Relaxed surfaces of SnMn5Rh4Au4 (Cmmm)

Miller indices refer to the conventional cell with roughly a = 22.0 Å, b = 4.5 Å, c = 4.5 Å. A slab's termination, or an adsorbate's site, needn't be the most stable one. Unless it was free, the lattice is the bulk crystal's, which may come from another functional.

A (100) slab (8 Au, 10 Mn, 8 Rh and 2 Sn atoms), relaxed in r2SCAN:
28
Lattice="4.4542 0 0 0 4.4542 0 0 0 34.4588" pbc="T T F"
Au 2.227 0 7.124
Au 0 2.227 7.124
Mn 0 0 8.664
Mn 2.227 2.227 8.694
Rh 2.227 0 10.194
Rh 0 2.227 10.195
Sn 0 0 11.729
Mn 2.227 2.227 11.731
Rh 2.227 0 13.284
Rh 0 2.227 13.285
Mn 2.227 2.227 14.741
Mn 0 0 14.768
Au 2.227 0 16.291
Au 0 2.227 16.295
Au 0 0 18.164
Au 2.227 2.227 18.168
Mn 2.227 0 19.718
Mn 0 2.227 19.691
Rh 0 0 21.174
Rh 2.227 2.227 21.175
Mn 2.227 0 22.728
Sn 0 2.227 22.73
Rh 0 0 24.264
Rh 2.227 2.227 24.265
Mn 2.227 0 25.765
Mn 0 2.227 25.795
Au 0 0 27.335
Au 2.227 2.227 27.335

A (100) slab with H added as an adsorbate (16 Au, 1 H, 20 Mn, 16 Rh and 4 Sn atoms, net moment 0.3 μB), relaxed in r2SCAN with the first 28 atoms held:
57
Lattice="4.4542 4.4542 0 -4.4542 4.4542 0 0 0 34.4588" pbc="T T F"
Au 0 2.227 5.874
Au -2.227 4.454 5.874
Au 2.227 4.454 5.874
Au 0 6.681 5.874
Mn 0 0 7.414
Mn -2.227 2.227 7.444
Mn 2.227 2.227 7.444
Mn 0 4.454 7.414
Rh 0 2.227 8.945
Rh -2.227 4.454 8.944
Rh 2.227 4.454 8.944
Rh 0 6.681 8.945
Sn 0 0 10.479
Mn -2.227 2.227 10.481
Mn 2.227 2.227 10.481
Sn 0 4.454 10.479
Rh 0 2.227 12.035
Rh -2.227 4.454 12.034
Rh 2.227 4.454 12.034
Rh 0 6.681 12.035
Mn 0 0 13.518
Mn -2.227 2.227 13.491
Mn 2.227 2.227 13.491
Mn 0 4.454 13.518
Au 0 2.227 15.045
Au -2.227 4.454 15.041
Au 2.227 4.454 15.041
Au 0 6.681 15.045
Au -2.227 2.227 16.923
Au 2.228 2.228 16.927
Au 0 4.454 16.92
Au 4.454 4.453 16.923
Mn 0.001 2.227 18.452
Mn -2.227 4.454 18.479
Mn 2.227 4.454 18.48
Mn 0.001 6.681 18.453
Rh -4.452 4.455 19.94
Rh 0.001 4.454 19.938
Rh -2.227 6.68 19.941
Rh 2.227 6.68 19.939
Sn -0.004 2.231 21.493
Mn -2.222 4.449 21.497
Mn 2.23 4.452 21.496
Sn 0.002 6.68 21.496
Rh -4.444 4.462 23.026
Rh 0.007 4.456 23.036
Rh -2.235 6.672 23.025
Rh 2.226 6.674 23.038
Mn 2.263 4.418 24.516
Mn -2.223 4.453 24.54
Mn -0.038 6.718 24.538
Mn 0.001 2.229 24.576
Au 0.042 4.503 26.065
Au 2.179 6.641 26.063
Au -2.22 6.685 26.16
Au -0.002 8.904 26.155
H 1.085 1.139 27.041

A (100) slab with H added as an adsorbate (16 Au, 1 H, 20 Mn, 16 Rh and 4 Sn atoms, net moment 0.2 μB), relaxed in r2SCAN with the first 28 atoms held:
57
Lattice="4.4542 4.4542 0 -4.4542 4.4542 0 0 0 34.4588" pbc="T T F"
Au 0 2.227 5.874
Au -2.227 4.454 5.874
Au 2.227 4.454 5.874
Au 0 6.681 5.874
Mn 0 0 7.414
Mn -2.227 2.227 7.444
Mn 2.227 2.227 7.444
Mn 0 4.454 7.414
Rh 0 2.227 8.945
Rh -2.227 4.454 8.944
Rh 2.227 4.454 8.944
Rh 0 6.681 8.945
Sn 0 0 10.479
Mn -2.227 2.227 10.481
Mn 2.227 2.227 10.481
Sn 0 4.454 10.479
Rh 0 2.227 12.035
Rh -2.227 4.454 12.034
Rh 2.227 4.454 12.034
Rh 0 6.681 12.035
Mn 0 0 13.518
Mn -2.227 2.227 13.491
Mn 2.227 2.227 13.491
Mn 0 4.454 13.518
Au 0 2.227 15.045
Au -2.227 4.454 15.041
Au 2.227 4.454 15.041
Au 0 6.681 15.045
Au 0 4.445 16.919
Au -2.227 6.673 16.933
Au 2.227 6.673 16.922
Au 0 8.9 16.919
Mn -0.002 2.215 18.452
Mn -2.227 4.441 18.478
Mn 2.227 4.444 18.478
Mn 0.002 6.669 18.452
Rh 0 4.438 19.942
Rh -2.227 6.667 19.946
Rh 2.227 6.667 19.927
Rh 0 8.893 19.942
Sn 0.011 2.209 21.492
Mn -2.227 4.447 21.492
Mn 2.227 4.429 21.492
Sn -0.011 6.664 21.492
Rh -0.003 4.433 23.036
Rh 2.227 6.668 22.979
Rh 0.003 8.887 23.036
Rh -2.227 6.66 23.09
Mn -2.227 4.397 24.529
Mn 2.227 4.475 24.508
Mn -0.038 2.205 24.55
Mn 0.038 6.659 24.55
Au 0.014 4.435 26.059
Au -2.227 6.673 26.058
Au -0.014 8.889 26.059
Au 2.227 6.65 26.16
H 2.227 2.253 27.666

A (100) slab with H added as an adsorbate (16 Au, 1 H, 20 Mn, 16 Rh and 4 Sn atoms, net moment 0.3 μB), relaxed in r2SCAN with the first 28 atoms held:
57
Lattice="4.4542 4.4542 0 -4.4542 4.4542 0 0 0 34.4588" pbc="T T F"
Au 0 2.227 5.874
Au -2.227 4.454 5.874
Au 2.227 4.454 5.874
Au 0 6.681 5.874
Mn 0 0 7.414
Mn -2.227 2.227 7.444
Mn 2.227 2.227 7.444
Mn 0 4.454 7.414
Rh 0 2.227 8.945
Rh -2.227 4.454 8.944
Rh 2.227 4.454 8.944
Rh 0 6.681 8.945
Sn 0 0 10.479
Mn -2.227 2.227 10.481
Mn 2.227 2.227 10.481
Sn 0 4.454 10.479
Rh 0 2.227 12.035
Rh -2.227 4.454 12.034
Rh 2.227 4.454 12.034
Rh 0 6.681 12.035
Mn 0 0 13.518
Mn -2.227 2.227 13.491
Mn 2.227 2.227 13.491
Mn 0 4.454 13.518
Au 0 2.227 15.045
Au -2.227 4.454 15.041
Au 2.227 4.454 15.041
Au 0 6.681 15.045
Au 0 0 16.927
Au -2.227 2.227 16.922
Au 2.227 2.227 16.922
Au 0 4.454 16.919
Mn 0 2.228 18.451
Mn -2.226 4.454 18.477
Mn 2.226 4.454 18.477
Mn 0 6.68 18.451
Rh 0 0 19.946
Rh -2.227 2.227 19.943
Rh 2.227 2.227 19.943
Rh 0 4.454 19.923
Sn 0 2.216 21.491
Mn -2.236 4.454 21.491
Mn 2.236 4.454 21.491
Sn 0 6.693 21.492
Rh -2.227 2.228 23.036
Rh 2.227 2.228 23.036
Rh 0 4.454 22.974
Rh 0 0.001 23.089
Mn -2.185 4.455 24.518
Mn 2.185 4.455 24.518
Mn 0 6.642 24.548
Mn 0 2.271 24.551
Au 0 0.004 26.054
Au -2.224 6.682 26.059
Au 2.224 6.682 26.059
Au 0 4.458 26.168
H 0 0.007 27.662

A (100) slab with O added as an adsorbate (16 Au, 20 Mn, 1 O, 16 Rh and 4 Sn atoms, net moment 1.1 μB), relaxed in r2SCAN with the first 28 atoms held:
57
Lattice="4.4542 4.4542 0 -4.4542 4.4542 0 0 0 34.4588" pbc="T T F"
Au 0 2.227 5.874
Au -2.227 4.454 5.874
Au 2.227 4.454 5.874
Au 0 6.681 5.874
Mn 0 0 7.414
Mn -2.227 2.227 7.444
Mn 2.227 2.227 7.444
Mn 0 4.454 7.414
Rh 0 2.227 8.945
Rh -2.227 4.454 8.944
Rh 2.227 4.454 8.944
Rh 0 6.681 8.945
Sn 0 0 10.479
Mn -2.227 2.227 10.481
Mn 2.227 2.227 10.481
Sn 0 4.454 10.479
Rh 0 2.227 12.035
Rh -2.227 4.454 12.034
Rh 2.227 4.454 12.034
Rh 0 6.681 12.035
Mn 0 0 13.518
Mn -2.227 2.227 13.491
Mn 2.227 2.227 13.491
Mn 0 4.454 13.518
Au 0 2.227 15.045
Au -2.227 4.454 15.041
Au 2.227 4.454 15.041
Au 0 6.681 15.045
Au 0 0 16.922
Au -2.227 2.227 16.926
Au 2.227 2.227 16.926
Au 0 4.454 16.922
Mn 0 2.227 18.449
Mn 0 6.681 18.45
Mn -2.227 4.454 18.475
Mn 2.227 4.454 18.475
Rh 0 4.455 19.934
Rh -2.226 6.681 19.936
Rh 2.226 6.681 19.936
Rh 0 8.907 19.934
Sn 0 2.227 21.491
Mn -2.227 4.454 21.487
Mn 2.227 4.454 21.487
Sn 0 6.681 21.501
Rh 0 0.013 23.027
Rh -2.214 2.227 23.027
Rh 2.214 2.227 23.027
Rh 0 4.442 23.027
Mn -2.227 4.454 24.49
Mn 2.227 4.454 24.49
Mn 0 6.681 24.507
Mn 0 2.227 24.683
Au 0 4.588 26.05
Au -2.093 6.682 26.05
Au 2.093 6.682 26.05
Au 0 8.774 26.051
O 0 2.225 26.603

A (100) slab (16 Au, 20 Mn, 16 Rh and 4 Sn atoms), relaxed in r2SCAN with the first 28 atoms held:
56
Lattice="4.4542 4.4542 0 -4.4542 4.4542 0 0 0 34.4588" pbc="T T F"
Au 0 2.227 5.874
Au -2.227 4.454 5.874
Au 2.227 4.454 5.874
Au 0 6.681 5.874
Mn 0 0 7.414
Mn -2.227 2.227 7.444
Mn 2.227 2.227 7.444
Mn 0 4.454 7.414
Rh 0 2.227 8.945
Rh -2.227 4.454 8.944
Rh 2.227 4.454 8.944
Rh 0 6.681 8.945
Sn 0 0 10.479
Mn -2.227 2.227 10.481
Mn 2.227 2.227 10.481
Sn 0 4.454 10.479
Rh 0 2.227 12.035
Rh -2.227 4.454 12.034
Rh 2.227 4.454 12.034
Rh 0 6.681 12.035
Mn 0 0 13.518
Mn -2.227 2.227 13.491
Mn 2.227 2.227 13.491
Mn 0 4.454 13.518
Au 0 2.227 15.045
Au -2.227 4.454 15.041
Au 2.227 4.454 15.041
Au 0 6.681 15.045
Au 0 0 16.927
Au -2.227 2.227 16.93
Au 2.227 2.227 16.93
Au 0 4.454 16.927
Mn 0 2.227 18.46
Mn -2.227 4.454 18.487
Mn 2.227 4.454 18.487
Mn 0 6.681 18.461
Rh 0 -0.001 19.947
Rh -2.228 2.227 19.949
Rh 2.228 2.227 19.949
Rh 0 4.455 19.947
Sn 0 2.227 21.505
Mn -2.227 4.454 21.506
Mn 2.227 4.454 21.506
Sn 0 6.681 21.51
Rh 0 0.002 23.041
Rh -2.225 2.227 23.041
Rh 2.225 2.227 23.041
Rh 0 4.453 23.041
Mn -2.227 4.454 24.549
Mn 2.227 4.454 24.549
Mn 0 2.227 24.582
Mn 0 6.681 24.573
Au 0 4.46 26.116
Au -2.221 6.682 26.116
Au 2.221 6.682 26.116
Au 0 8.902 26.116
